Relaxed point defects in Sr3CoC3N3 (P63/m)

Each is one defect in a periodic cell, named by the atoms that it adds and removes. Nearby atoms may have rearranged, and its site needn't be the most stable one. Unless it was free, the lattice is the bulk crystal's, which may come from another functional.

Sr in place of one Co atom (C18Co5N18Sr19, charge -4, atomic moments summing to 0.4 μB), loosely relaxed in r2SCAN:
60
Lattice="8.6797 0 -5.3884 -4.3398 7.5168 -5.3884 4.3398 7.5168 5.3884" pbc="T T T"
N 3.16 5.258 -6.82
Sr 1.535 7.155 -6.802
N -1.755 7.608 -6.812
N 2.931 9.607 -6.78
N 7.296 2.509 -6.739
Sr 6.078 5.245 -6.699
N 7.2 7.431 -6.688
Sr 5.427 9.491 -6.714
Co 0.011 5.036 -4.16
C 5.057 10.907 -4.185
Co 4.367 12.523 -4.227
C 5.394 13.946 -4.176
C 0.734 3.445 -4.102
Sr 3.19 4.764 -4.11
C -1.723 5.196 -4.093
N 5.556 5.422 -4.123
C 1.047 6.439 -4.096
N 1.797 7.435 -4.056
Sr -1.298 7.907 -4.092
N 5.498 9.741 -4.082
Sr 2.447 9.9 -4.112
Sr 7.587 12.229 -4.117
Sr 6.823 2.423 -4.042
Sr 7.364 7.866 -3.99
C 9.482 3.059 -3.788
C 6.732 5.204 -3.71
C 9.858 6.582 -3.737
Sr 8.741 4.902 -2.299
C 3.385 1.048 -1.398
C 6.069 2.441 -1.394
Co 4.317 2.513 -1.383
C 3.436 4.013 -1.379
N 2.914 5.154 -1.356
Sr 10.652 7.462 -1.358
C 7.684 8.575 -1.365
N 2.942 9.756 -1.435
C 1.712 9.945 -1.413
Co -0.016 10.033 -1.405
Co 8.649 10.037 -1.396
C 10.383 10.053 -1.399
Sr 5.407 10.164 -1.413
C -0.801 11.602 -1.399
C 7.878 11.589 -1.413
N -1.079 12.821 -1.38
Sr 1.777 12.76 -1.405
Sr 1.093 2.598 -1.34
Sr 5.583 5.543 -1.332
Sr 1.511 7.171 -1.3
N 6.763 7.729 -1.339
C -0.843 8.51 -1.345
N 1.08 1.905 1.189
C 6.963 5.187 1.224
N 5.724 5.311 1.332
N 10.494 7.416 1.309
N 1.869 7.577 1.277
Sr 7.281 7.942 1.291
N 5.54 9.806 1.329
Sr 2.546 9.918 1.272
N 1.379 12.855 1.326
Sr 3.18 4.793 1.354

Sr in place of one C atom (C17Co6N18Sr19, charge -2), loosely relaxed in r2SCAN:
60
Lattice="8.6797 0 -5.3884 -4.3398 7.5168 -5.3884 4.3398 7.5168 5.3884" pbc="T T T"
Sr 5.402 10.508 -6.86
Sr 1.168 6.847 -6.764
N 7.313 2.096 -6.711
C 3.721 4.2 -6.718
N 3.287 5.367 -6.722
N -1.754 7.561 -6.734
N 6.637 7.745 -6.678
C 7.536 8.607 -6.705
N 3.018 9.32 -6.667
C 1.813 9.627 -6.71
Sr 6.613 5.051 -6.267
Sr 4.388 7.424 -5.381
N 9.66 2.026 -4.07
C 9.299 3.255 -4.078
N 5.584 5.795 -4.112
N 2.084 7.275 -4.09
N 5.272 9.529 -4.089
C 4.973 10.737 -4.072
C 2.653 12.657 -4.08
C 5.404 13.777 -4.091
N 6.186 14.741 -4.07
Sr 6.895 2.127 -4.008
C 0.77 3.396 -4.009
Sr 3.443 4.518 -3.973
Co 9.011 4.924 -4.04
Co 0.124 5.02 -3.995
C -1.619 5.174 -3.973
C 1.213 6.383 -4.019
Sr 7.444 7.842 -3.991
Sr -1.538 7.909 -3.99
Sr 2.237 9.916 -4.017
Sr 7.721 12.269 -4.002
Co 4.378 12.375 -4.041
Sr 6.286 5.272 -1.817
Sr 10.157 7.051 -1.417
Sr 5.413 10.226 -1.354
C 3.343 1.034 -1.332
Co 4.437 2.385 -1.328
Sr 1.134 2.726 -1.273
C 3.771 3.999 -1.282
N 3.313 5.144 -1.302
Sr 1.57 7.004 -1.272
N 6.962 7.682 -1.302
C 7.701 8.681 -1.305
N 2.937 9.654 -1.315
C 1.702 9.779 -1.31
C 10.431 9.84 -1.326
Co -0.031 9.954 -1.346
Co 8.708 10.098 -1.32
C -0.645 11.582 -1.331
Sr 1.935 12.639 -1.322
N -1.026 12.764 -1.299
Sr 7.25 7.896 1.343
Sr 3.302 4.807 1.359
N 5.789 5.416 1.357
C 1.102 6.443 1.35
N 1.875 7.469 1.364
N 5.487 9.726 1.356
Sr 2.552 9.803 1.392
N 1.497 12.867 1.353

Sr in place of one C atom (C17Co6N18Sr19, charge -1, atomic moments summing to 0.7 μB), relaxed in r2SCAN:
60
Lattice="8.6797 0 -5.3884 -4.3398 7.5168 -5.3884 4.3398 7.5168 5.3884" pbc="T T T"
Sr 1.2 6.844 -6.766
Sr 5.394 10.497 -6.833
N 7.32 2.08 -6.708
C 3.738 4.185 -6.722
N 3.333 5.363 -6.709
N -1.777 7.585 -6.731
N 6.615 7.762 -6.688
C 7.523 8.613 -6.7
N 3.027 9.288 -6.672
C 1.826 9.61 -6.713
Sr 6.578 5.057 -6.377
Sr 4.396 7.406 -5.334
N 9.736 2.155 -4.066
C 9.283 3.347 -4.074
N 5.68 5.756 -4.122
N 2.102 7.263 -4.078
N 5.258 9.543 -4.09
C 4.96 10.752 -4.066
C 2.645 12.661 -4.084
C 5.408 13.789 -4.082
N 6.194 14.749 -4.064
Sr 6.882 2.158 -4.012
C 0.764 3.391 -4.015
Sr 3.484 4.477 -3.981
Co 0.133 5.017 -4.013
Co 8.875 4.998 -4.035
C -1.606 5.186 -3.985
C 1.231 6.37 -4.023
Sr -1.52 7.947 -3.992
Sr 7.415 7.858 -3.99
Sr 2.244 9.918 -4.012
Sr 7.722 12.251 -4.005
Co 4.372 12.391 -4.034
Sr 6.274 5.277 -1.749
Sr 10.144 7.038 -1.392
Sr 5.403 10.237 -1.354
C 3.347 1.035 -1.337
Co 4.449 2.378 -1.323
Sr 1.124 2.747 -1.292
C 3.768 3.982 -1.278
N 3.288 5.12 -1.297
Sr 1.558 6.994 -1.296
N 6.927 7.7 -1.295
C 7.688 8.679 -1.308
N 2.933 9.633 -1.316
C 1.699 9.766 -1.304
C 10.437 9.819 -1.328
Co -0.031 9.949 -1.342
Co 8.717 10.081 -1.332
C -0.651 11.573 -1.329
Sr 1.936 12.639 -1.327
N -1.042 12.752 -1.309
N 5.774 5.387 1.346
Sr 7.266 7.898 1.342
Sr 3.275 4.766 1.367
C 1.093 6.451 1.353
N 1.961 7.384 1.36
N 5.472 9.719 1.359
Sr 2.529 9.791 1.388
N 1.508 12.872 1.363

Sr in place of one N atom (C18Co6N17Sr19, charge +1), loosely relaxed in r2SCAN:
60
Lattice="8.6797 0 -5.3884 -4.3398 7.5168 -5.3884 4.3398 7.5168 5.3884" pbc="T T T"
Sr 1.251 6.868 -6.765
Sr 5.364 10.532 -6.783
N 7.29 2.132 -6.746
C 3.775 4.216 -6.72
Sr 6.521 5.079 -6.737
N -1.838 7.664 -6.731
N 6.563 7.797 -6.74
C 7.487 8.634 -6.74
C 1.847 9.602 -6.683
N 7.527 12.738 -6.734
N 3.518 5.438 -6.637
N 3.038 9.24 -6.607
Sr 4.49 7.4 -5.222
C 9.19 3.536 -4.079
C -1.618 5.239 -4.082
C 6.611 5.389 -4.087
N 5.264 9.588 -4.085
C 4.964 10.799 -4.05
C 2.629 12.675 -4.069
C 5.37 13.86 -4.069
Sr 6.749 2.405 -4.023
C 0.745 3.434 -4.032
Sr 3.395 4.35 -3.989
Co 0.117 5.055 -4.034
Co 8.47 5.115 -4.048
C 1.268 6.361 -4.03
C 9.612 6.428 -4.035
N 2.205 7.187 -4.046
Sr -1.541 8.032 -4.028
Sr 7.537 8.101 -3.997
Sr 2.24 9.91 -3.988
Sr 7.693 12.3 -4.02
Co 4.36 12.43 -4.042
Sr 6.191 5.303 -1.464
C 10.402 9.838 -1.365
Co 8.683 10.098 -1.376
Sr 5.35 10.216 -1.366
Sr 1.885 12.688 -1.369
C 3.348 1.059 -1.332
Co 4.465 2.393 -1.312
Sr 1.107 2.753 -1.341
C 3.746 3.976 -1.286
N 3.235 5.109 -1.322
Sr 1.512 6.995 -1.347
Sr 10.103 7.074 -1.34
N 6.856 7.747 -1.26
C 7.646 8.7 -1.3
N 2.893 9.582 -1.307
C 1.664 9.763 -1.3
Co -0.062 9.962 -1.346
C -0.71 11.576 -1.346
N 1.154 2.461 1.313
N 5.744 5.35 1.341
N 10.433 7.347 1.326
N 1.494 12.912 1.296
Sr 3.216 4.734 1.359
N 1.837 7.299 1.355
Sr 7.299 7.918 1.367
Sr 2.513 9.79 1.352
N 5.524 9.788 1.364

Sr in place of one N atom (C18Co6N17Sr19, charge +3), loosely relaxed in r2SCAN:
60
Lattice="8.6797 0 -5.3884 -4.3398 7.5168 -5.3884 4.3398 7.5168 5.3884" pbc="T T T"
Sr 6.514 5.082 -6.807
Sr 1.213 6.858 -6.771
N 7.315 2.094 -6.728
C 3.789 4.228 -6.7
N -1.796 7.679 -6.725
N 6.58 7.786 -6.709
C 7.492 8.638 -6.73
C 1.845 9.638 -6.692
Sr 5.392 10.566 -6.738
N 7.499 12.73 -6.749
N 3.497 5.441 -6.638
N 3.041 9.283 -6.647
Sr 4.414 7.462 -5.335
C 9.265 3.583 -4.081
Co 8.353 5.099 -4.059
C -1.621 5.247 -4.094
C 6.69 5.433 -4.095
C 1.242 6.364 -4.054
N 2.167 7.204 -4.086
N 5.253 9.561 -4.09
C 5.376 13.81 -4.06
N 6.131 14.793 -4.052
Sr 6.773 2.208 -4.01
C 0.724 3.421 -4.044
Sr 3.312 4.393 -3.989
Co 0.109 5.046 -4.035
C 9.617 6.316 -4.03
Sr -1.483 8.023 -4.02
Sr 7.517 8.196 -3.991
Sr 2.238 9.911 -3.973
C 4.956 10.774 -4.04
Sr 7.706 12.309 -4.015
Co 4.356 12.403 -4.031
C 2.637 12.674 -4.04
Sr 1.11 2.732 -1.385
Sr 6.238 5.28 -1.363
Sr 1.501 7.012 -1.395
Sr 5.338 10.205 -1.358
Sr 1.869 12.701 -1.358
C 3.365 1.092 -1.34
Co 4.47 2.437 -1.33
C 3.745 4.018 -1.298
N 3.236 5.15 -1.313
Sr 10.087 7.06 -1.299
N 6.929 7.729 -1.302
C 7.683 8.712 -1.291
N 2.883 9.545 -1.29
C 1.662 9.757 -1.292
C 10.434 9.834 -1.342
Co -0.065 9.966 -1.344
Co 8.718 10.111 -1.332
C -0.713 11.58 -1.343
N 1.112 2.474 1.316
N 1.495 12.945 1.295
Sr 3.318 4.721 1.363
N 5.759 5.39 1.356
N 1.717 7.267 1.361
Sr 7.286 7.927 1.364
Sr 2.497 9.81 1.354
N 5.498 9.773 1.351

Sr in place of one N atom (C18Co6N17Sr19, charge -1, atomic moments summing to 1.1 μB), loosely relaxed in r2SCAN:
60
Lattice="8.6797 0 -5.3884 -4.3398 7.5168 -5.3884 4.3398 7.5168 5.3884" pbc="T T T"
N 7.314 2.122 -6.764
Sr 1.273 6.856 -6.752
Sr 5.336 10.493 -6.804
C 3.786 4.262 -6.728
Sr 6.588 5.105 -6.704
N -1.853 7.633 -6.733
N 6.516 7.815 -6.745
C 7.462 8.627 -6.742
C 1.859 9.571 -6.676
N 7.529 12.765 -6.735
N 3.522 5.483 -6.648
N 3.042 9.194 -6.585
Sr 4.539 7.359 -5.127
C 9.154 3.511 -4.08
C -1.624 5.244 -4.086
C 6.45 5.452 -4.108
N 5.28 9.594 -4.078
C 2.634 12.65 -4.063
C 5.38 13.869 -4.076
Sr 6.7 2.443 -4.032
C 0.766 3.442 -4.034
Sr 3.402 4.372 -3.984
Co 0.112 5.056 -4.045
Co 8.451 5.097 -4.048
C 1.254 6.372 -4.015
C 9.578 6.416 -4.047
N 2.183 7.208 -4.041
Sr -1.554 8.04 -4.029
Sr 7.547 8.073 -4
Sr 2.26 9.913 -3.997
C 4.988 10.81 -4.042
Sr 7.697 12.3 -4.026
Co 4.372 12.437 -4.028
Sr 6.147 5.355 -1.5
Sr 10.063 7.071 -1.368
C 10.431 9.859 -1.39
Sr 5.362 10.07 -1.359
Co 8.72 10.15 -1.387
C -0.735 11.591 -1.355
Sr 1.899 12.649 -1.362
C 3.344 1.02 -1.342
Co 4.472 2.341 -1.318
Sr 1.118 2.766 -1.32
C 3.728 3.919 -1.28
N 3.17 5.028 -1.308
Sr 1.64 7.06 -1.322
C 7.734 8.716 -1.29
N 2.874 9.741 -1.321
C 1.632 9.828 -1.306
Co -0.104 9.974 -1.349
N 7.029 7.698 -1.249
N 1.141 2.437 1.309
N 10.446 7.354 1.311
Sr 2.573 9.738 1.341
N 1.49 12.94 1.278
Sr 3.18 4.779 1.354
N 5.743 5.299 1.355
N 1.792 7.322 1.361
Sr 7.245 7.884 1.368
N 5.549 9.793 1.368

Sr in place of one N atom (C18Co6N17Sr19, charge -3), loosely relaxed in r2SCAN:
60
Lattice="8.6797 0 -5.3884 -4.3398 7.5168 -5.3884 4.3398 7.5168 5.3884" pbc="T T T"
N 7.326 2.151 -6.773
C 3.749 4.252 -6.752
Sr 1.243 6.856 -6.759
Sr 5.355 10.49 -6.831
N 3.431 5.46 -6.695
N -1.829 7.592 -6.744
N 6.518 7.822 -6.728
C 7.473 8.623 -6.718
C 1.841 9.577 -6.673
N 7.528 12.758 -6.73
Sr 6.599 5.1 -6.641
N 3.036 9.234 -6.609
Sr 4.481 7.341 -5.167
C 9.177 3.451 -4.073
C -1.64 5.251 -4.071
N -2.861 5.48 -4.096
C 6.108 5.489 -4.132
N 5.254 9.584 -4.093
C 5.417 13.893 -4.084
Sr 6.68 2.474 -4.042
C 0.806 3.492 -4.027
Sr 3.515 4.451 -3.994
Co 8.539 5.037 -4.032
Co 0.1 5.09 -4.039
C 1.236 6.411 -4.015
C 9.564 6.414 -4.045
N 2.145 7.269 -4.039
Sr -1.526 8.025 -4.025
Sr 7.477 7.954 -3.99
Sr 2.282 9.929 -3.994
C 5.004 10.809 -4.048
Sr 7.713 12.313 -4.025
Co 4.414 12.451 -4.034
C 2.668 12.621 -4.041
Sr 6.163 5.337 -1.527
C 3.333 1.013 -1.36
Sr 10.069 7.09 -1.384
C 10.437 9.87 -1.42
Co 8.723 10.148 -1.404
C -0.725 11.585 -1.357
Co 4.457 2.34 -1.301
Sr 1.125 2.761 -1.301
C 3.707 3.918 -1.26
N 3.148 5.026 -1.289
Sr 1.661 7.082 -1.301
N 7.059 7.673 -1.254
C 7.747 8.707 -1.288
C 1.656 9.834 -1.299
N 2.904 9.778 -1.333
Co -0.086 9.969 -1.341
Sr 5.4 10.081 -1.343
Sr 1.895 12.628 -1.336
N 1.14 2.353 1.316
N 10.548 7.329 1.3
Sr 2.687 9.671 1.332
Sr 3.204 4.881 1.359
N 5.767 5.212 1.381
N 1.755 7.349 1.367
Sr 7.087 7.824 1.351
N 5.601 9.847 1.379

Sr in place of one N atom (C18Co6N17Sr19, charge +2, atomic moments summing to 0.7 μB), loosely relaxed in r2SCAN:
60
Lattice="8.6797 0 -5.3884 -4.3398 7.5168 -5.3884 4.3398 7.5168 5.3884" pbc="T T T"
Sr 6.511 5.076 -6.766
Sr 1.246 6.867 -6.763
Sr 5.38 10.546 -6.773
N 7.306 2.119 -6.74
C 3.789 4.225 -6.705
N -1.826 7.676 -6.73
N 6.567 7.79 -6.718
C 7.481 8.637 -6.727
C 1.85 9.611 -6.677
N 7.515 12.731 -6.741
N 3.509 5.441 -6.632
N 3.044 9.258 -6.62
Sr 4.445 7.432 -5.288
C 9.221 3.556 -4.078
C -1.616 5.248 -4.091
C 6.648 5.412 -4.093
N 2.194 7.196 -4.067
N 5.258 9.569 -4.104
C 4.955 10.78 -4.062
C 2.633 12.681 -4.052
C 5.373 13.836 -4.064
Sr 6.726 2.332 -4.022
C 0.736 3.427 -4.037
Sr 3.359 4.4 -3.992
Co 0.117 5.051 -4.039
Co 8.405 5.11 -4.042
C 1.264 6.362 -4.046
C 9.619 6.378 -4.032
Sr -1.503 8.038 -4.029
Sr 7.53 8.127 -3.986
Sr 2.24 9.914 -3.981
Sr 7.702 12.292 -4.009
Co 4.357 12.414 -4.049
Sr 1.106 2.745 -1.355
Sr 6.216 5.292 -1.415
Sr 1.504 6.988 -1.373
C 10.42 9.835 -1.361
Co 8.703 10.101 -1.351
Sr 5.346 10.222 -1.364
Sr 1.878 12.699 -1.362
C 3.352 1.076 -1.336
Co 4.47 2.409 -1.321
C 3.747 3.99 -1.288
N 3.229 5.119 -1.315
Sr 10.094 7.066 -1.321
N 6.874 7.75 -1.28
C 7.657 8.709 -1.297
N 2.888 9.559 -1.304
C 1.663 9.754 -1.298
Co -0.065 9.96 -1.339
C -0.708 11.575 -1.343
N 1.151 2.478 1.318
N 5.749 5.366 1.349
N 10.45 7.314 1.333
N 1.497 12.933 1.297
Sr 3.263 4.719 1.356
N 1.796 7.276 1.355
Sr 7.292 7.924 1.367
Sr 2.495 9.796 1.353
N 5.516 9.781 1.36

Sr in place of one N atom (C18Co6N17Sr19, charge -2, atomic moments summing to 0.7 μB), loosely relaxed in r2SCAN:
60
Lattice="8.6797 0 -5.3884 -4.3398 7.5168 -5.3884 4.3398 7.5168 5.3884" pbc="T T T"
N 7.32 2.138 -6.772
Sr 1.274 6.849 -6.75
Sr 5.341 10.492 -6.821
C 3.777 4.276 -6.726
Sr 6.581 5.107 -6.703
N -1.847 7.612 -6.741
N 6.507 7.809 -6.727
C 7.456 8.618 -6.727
C 1.855 9.568 -6.667
N 7.527 12.767 -6.734
N 3.517 5.499 -6.648
N 3.043 9.208 -6.583
Sr 4.512 7.362 -5.119
C 9.148 3.487 -4.074
C -1.635 5.247 -4.087
C 6.42 5.44 -4.119
C 9.552 6.41 -4.052
N 2.159 7.241 -4.053
N 5.296 9.593 -4.097
C 5.002 10.807 -4.052
C 2.649 12.631 -4.05
C 5.396 13.877 -4.078
Sr 6.687 2.461 -4.039
C 0.785 3.464 -4.034
Sr 3.407 4.422 -3.989
Co 0.102 5.069 -4.035
Co 8.458 5.071 -4.043
C 1.241 6.393 -4.018
Sr -1.542 8.032 -4.028
Sr 7.551 8.03 -3.992
Sr 2.273 9.924 -3.993
Sr 7.701 12.302 -4.019
Co 4.391 12.439 -4.036
Sr 6.111 5.377 -1.495
C 3.34 1.01 -1.354
Sr 10.055 7.086 -1.374
C 10.435 9.873 -1.408
Co -0.113 9.971 -1.356
Sr 5.374 10.025 -1.356
Co 8.725 10.164 -1.379
C -0.74 11.59 -1.358
Co 4.468 2.333 -1.31
Sr 1.116 2.753 -1.31
C 3.707 3.903 -1.272
N 3.134 5.006 -1.307
Sr 1.688 7.087 -1.322
N 7.095 7.666 -1.255
C 7.757 8.715 -1.283
C 1.628 9.838 -1.304
N 2.875 9.786 -1.329
Sr 1.893 12.635 -1.349
N 1.138 2.41 1.315
N 10.487 7.344 1.309
Sr 2.639 9.699 1.334
N 1.48 12.962 1.277
Sr 3.186 4.836 1.35
N 5.752 5.249 1.364
N 1.746 7.338 1.363
Sr 7.156 7.844 1.356
N 5.583 9.819 1.375

Co in place of one Sr atom (C18Co7N18Sr17, charge +1, atomic moments summing to 3 μB), loosely relaxed in r2SCAN:
60
Lattice="8.6797 0 -5.3884 -4.3398 7.5168 -5.3884 4.3398 7.5168 5.3884" pbc="T T T"
N 3.151 5.205 -6.766
Sr 6.19 5.207 -6.755
N -1.81 7.655 -6.808
N 2.937 9.53 -6.794
Sr 5.392 10.268 -6.764
Sr 1.314 6.985 -6.718
N 6.864 7.632 -6.654
C 1.727 9.758 -6.68
N 7.559 12.753 -6.718
C -1.72 5.154 -4.06
C 1.131 6.359 -4.052
C 9.62 6.385 -4.057
Sr 2.445 9.751 -4.057
N 5.492 9.767 -4.063
C 5 10.907 -4.061
Sr 7.564 12.166 -4.06
Sr 6.794 2.267 -4.044
C 0.688 3.373 -4.031
C 9.492 3.452 -4.039
Sr 3.276 4.643 -4.038
Co 0.033 4.981 -4.049
Co 8.62 4.973 -4.044
C 6.893 5.18 -4.039
N 5.683 5.434 -4.032
N 2.025 7.195 -4.045
Sr 7.283 7.985 -4.044
Co -0.877 9.476 -4.034
Co 4.3 12.496 -4.048
C 5.346 13.883 -4.034
Co -0.037 9.991 -1.649
C -1.083 8.582 -1.499
C -0.7 11.594 -1.455
N 3.106 5.178 -1.364
Sr 1.245 6.989 -1.397
N 6.831 7.668 -1.365
C 7.629 8.616 -1.353
C 1.685 9.791 -1.425
Sr 5.383 10.28 -1.371
C 7.969 11.579 -1.357
Sr 1.875 12.729 -1.37
Sr 1.073 2.729 -1.305
C 3.621 4.059 -1.252
Sr 6.22 5.194 -1.324
Sr 10.028 7 -1.346
N 2.904 9.629 -1.306
N 11.635 9.563 -1.342
C 10.412 9.782 -1.335
Co 8.686 9.994 -1.32
C 3.291 1.067 -1.201
Co 4.344 2.476 -1.088
N 1.555 2.457 1.347
Sr 3.294 4.948 1.334
C 6.924 5.266 1.339
N 5.739 5.623 1.339
N 1.678 7.382 1.309
Sr 7.327 8.004 1.349
Sr 2.394 9.829 1.35
N 1.399 12.609 1.318
N 10.457 7.337 1.365
N 5.494 9.749 1.371

Co in place of one Sr atom (C18Co7N18Sr17, charge +3, atomic moments summing to 3.3 μB), loosely relaxed in r2SCAN:
60
Lattice="8.6797 0 -5.3884 -4.3398 7.5168 -5.3884 4.3398 7.5168 5.3884" pbc="T T T"
N 3.159 5.218 -6.759
Sr 6.169 5.205 -6.767
N -1.736 7.63 -6.825
N 2.907 9.646 -6.833
Sr 5.4 10.32 -6.762
Sr 1.296 6.955 -6.713
N 7.498 12.678 -6.691
N 6.912 7.631 -6.637
C 1.709 9.783 -6.613
Sr 6.791 2.277 -4.078
C 9.523 3.463 -4.059
Sr 3.27 4.64 -4.072
C -1.731 5.16 -4.068
C 1.135 6.357 -4.061
C 9.598 6.416 -4.068
Co -0.944 9.405 -4.052
N 5.527 9.783 -4.082
C 5.032 10.923 -4.066
C 0.699 3.406 -4.022
Co 0.02 4.999 -4.049
Co 8.651 4.962 -4.047
C 6.919 5.168 -4.033
N 5.701 5.338 -4.008
N 2.044 7.177 -4.046
Sr 7.263 7.969 -4.017
Sr 2.591 9.686 -4.047
Sr 7.557 12.225 -4.017
Co 4.298 12.491 -4.049
C 5.308 13.9 -4.021
Co -0.036 9.981 -1.86
C -1.088 8.579 -1.582
C 1.677 9.789 -1.486
C -0.694 11.568 -1.484
N 3.048 5.098 -1.397
Sr 1.187 6.944 -1.422
N 6.865 7.64 -1.367
C 7.633 8.613 -1.354
Sr 5.406 10.303 -1.361
C 7.969 11.589 -1.357
Sr 1.933 12.702 -1.374
Sr 1.046 2.717 -1.32
Sr 6.255 5.183 -1.311
Sr 9.993 7.019 -1.324
N 11.623 9.552 -1.339
N 2.879 9.698 -1.271
C 10.402 9.782 -1.336
Co 8.677 10.002 -1.326
C 3.61 4.025 -1.221
C 3.298 1.048 -1.102
Co 4.337 2.465 -0.859
N 1.586 2.462 1.336
Sr 3.296 5.024 1.335
C 6.919 5.259 1.345
N 5.743 5.642 1.347
N 1.608 7.44 1.289
Sr 7.302 7.979 1.322
N 1.389 12.576 1.292
N 10.395 7.374 1.385
Sr 2.41 9.845 1.384
N 5.559 9.805 1.391

Co in place of one Sr atom (C18Co7N18Sr17, charge -1), relaxed in r2SCAN:
60
Lattice="8.6797 0 -5.3884 -4.3398 7.5168 -5.3884 4.3398 7.5168 5.3884" pbc="T T T"
Sr 6.241 5.227 -6.803
N 3.233 5.279 -6.763
N 2.971 9.54 -6.752
Sr 1.302 7.016 -6.695
Sr 5.385 10.297 -6.705
N 7.533 12.81 -6.71
N 6.961 7.575 -6.591
Co 0.048 4.912 -4.053
C -1.685 5.119 -4.064
N 5.713 5.514 -4.058
C 1.069 6.327 -4.069
C 9.636 6.35 -4.085
N 1.903 7.243 -4.064
Sr 7.339 8.041 -4.108
Sr 2.382 9.761 -4.071
Sr 6.759 2.278 -4.036
C 9.473 3.391 -4.005
Sr 3.275 4.712 -4.043
Co 8.633 4.936 -4.023
C 6.909 5.219 -4.024
N 5.468 9.756 -4.03
C 4.993 10.901 -4.026
Sr 7.61 12.213 -4.029
Co 4.307 12.499 -4.045
C 2.584 12.756 -4.041
C 5.362 13.879 -4.035
Co -1.214 9.275 -3.392
C -1.161 8.596 -1.673
N 2.571 0.174 -1.456
Co -0.012 10.067 -1.542
C 3.334 1.128 -1.354
C 6.09 2.279 -1.376
Co 4.375 2.543 -1.398
C 3.633 4.12 -1.362
Sr 1.202 6.996 -1.443
N 6.9 7.649 -1.395
C 7.652 8.636 -1.372
C 1.697 9.784 -1.404
Sr 1.098 2.688 -1.342
Sr 6.206 5.204 -1.331
N 3.138 5.261 -1.338
Sr 10.015 7.023 -1.345
N 2.913 9.54 -1.344
N 11.622 9.497 -1.33
C 10.413 9.781 -1.336
Co 8.687 10.029 -1.343
Sr 5.364 10.269 -1.332
C 8.001 11.634 -1.348
C -0.683 11.658 -1.334
Sr 1.922 12.771 -1.322
N 1.598 2.434 1.335
Sr 3.301 4.752 1.322
N 5.72 5.527 1.332
N 10.488 7.322 1.346
N 1.63 7.386 1.316
Sr 7.32 8.011 1.321
N 5.382 9.625 1.348
Sr 2.423 9.824 1.33
N 1.419 12.661 1.321
C 5.017 10.817 1.355

Co in place of one Sr atom (C18Co7N18Sr17, charge -3), loosely relaxed in r2SCAN:
60
Lattice="8.6797 0 -5.3884 -4.3398 7.5168 -5.3884 4.3398 7.5168 5.3884" pbc="T T T"
N 7.246 2.264 -6.781
N 3.243 5.349 -6.763
Sr 6.254 5.263 -6.755
N 2.967 9.506 -6.76
Sr 5.405 10.187 -6.773
C 3.632 4.172 -6.728
Sr 1.21 7.062 -6.669
N -1.436 7.529 -6.737
N 7.576 12.84 -6.733
N 6.933 7.693 -6.59
Co -2.303 8.407 -5.245
Sr 6.877 2.242 -4.065
C 9.435 3.295 -4.05
N 5.797 5.588 -4.061
Sr 2.375 9.782 -4.084
C 5.005 10.849 -4.065
Co 4.331 12.456 -4.073
Sr 3.371 4.804 -4.033
Co 0.106 4.915 -4.035
Co 8.703 4.944 -3.974
C -1.626 5.112 -4.003
C 6.986 5.21 -4.032
C 1.102 6.347 -4.032
C 9.73 6.344 -3.998
N 1.912 7.286 -4.033
Sr 7.356 7.99 -3.986
N 5.434 9.684 -4.045
Sr 7.65 12.259 -4.039
C 2.604 12.699 -3.999
C 5.354 13.862 -4.047
Co 4.394 2.649 -1.46
C 6.08 2.263 -1.434
Sr 1.049 3.021 -1.392
C 3.685 4.23 -1.372
Sr 1.333 7.071 -1.377
N 2.942 9.51 -1.392
C 1.736 9.824 -1.359
C 10.355 9.905 -1.35
Sr 5.358 10.284 -1.356
Sr 6.295 5.177 -1.333
N 3.229 5.392 -1.307
Sr 10.082 7.056 -1.338
N 6.881 7.652 -1.289
C 7.622 8.649 -1.274
C -0.994 8.659 -1.302
Co 0.022 10.082 -1.269
Co 8.623 10.069 -1.296
C -0.684 11.666 -1.319
C 3.252 1.255 -1.18
Sr 1.876 12.851 -1.237
N 1.245 2.172 1.111
Sr 3.273 4.589 1.345
N 10.445 7.336 1.348
N 5.335 9.597 1.303
Sr 2.431 9.844 1.319
C 5.043 10.807 1.308
N 5.726 5.402 1.4
N 1.724 7.393 1.362
N 1.476 12.65 1.419
Sr 7.336 8.039 1.471

Co in place of one Sr atom (C18Co7N18Sr17, charge +2, atomic moments summing to 2.5 μB), loosely relaxed in r2SCAN:
60
Lattice="8.6797 0 -5.3884 -4.3398 7.5168 -5.3884 4.3398 7.5168 5.3884" pbc="T T T"
N 3.175 5.223 -6.765
Sr 6.176 5.211 -6.755
N -1.786 7.654 -6.794
N 2.939 9.58 -6.825
Sr 5.4 10.303 -6.761
N 7.284 2.061 -6.726
Sr 1.31 6.977 -6.721
N 6.931 7.611 -6.662
C 1.733 9.757 -6.662
N 7.523 12.718 -6.695
Sr 6.8 2.273 -4.068
C 9.495 3.455 -4.055
Co 0.024 5.011 -4.053
C -1.727 5.169 -4.066
C 1.14 6.37 -4.056
C 9.622 6.405 -4.058
Sr 2.492 9.732 -4.052
N 5.507 9.774 -4.08
C 5.012 10.915 -4.066
C 0.692 3.413 -4.023
Sr 3.283 4.646 -4.048
Co 8.639 4.981 -4.039
C 6.912 5.173 -4.031
N 5.693 5.365 -4.018
N 2.05 7.188 -4.04
Sr 7.272 7.978 -4.035
Co -0.961 9.341 -4.046
Sr 7.555 12.196 -4.042
Co 4.295 12.495 -4.045
C 5.324 13.892 -4.029
Co -0.028 9.993 -1.742
C -1.066 8.579 -1.565
C -0.69 11.59 -1.474
N 3.05 5.118 -1.386
Sr 1.215 6.965 -1.409
N 6.845 7.65 -1.363
C 7.628 8.609 -1.352
C 1.687 9.789 -1.448
Sr 5.388 10.286 -1.373
C 7.97 11.589 -1.358
Sr 1.905 12.717 -1.375
Sr 1.056 2.741 -1.314
Sr 6.237 5.184 -1.317
Sr 10.011 7.013 -1.333
N 2.898 9.655 -1.279
C 10.401 9.791 -1.329
Co 8.673 9.998 -1.329
C 3.615 4.036 -1.234
C 3.3 1.06 -1.134
Co 4.358 2.468 -0.992
N 1.556 2.459 1.334
Sr 3.276 4.92 1.327
C 6.915 5.269 1.347
N 5.733 5.634 1.344
N 1.643 7.426 1.299
N 1.393 12.595 1.307
N 10.423 7.357 1.371
Sr 7.311 7.981 1.353
N 5.539 9.805 1.39
Sr 2.402 9.852 1.373
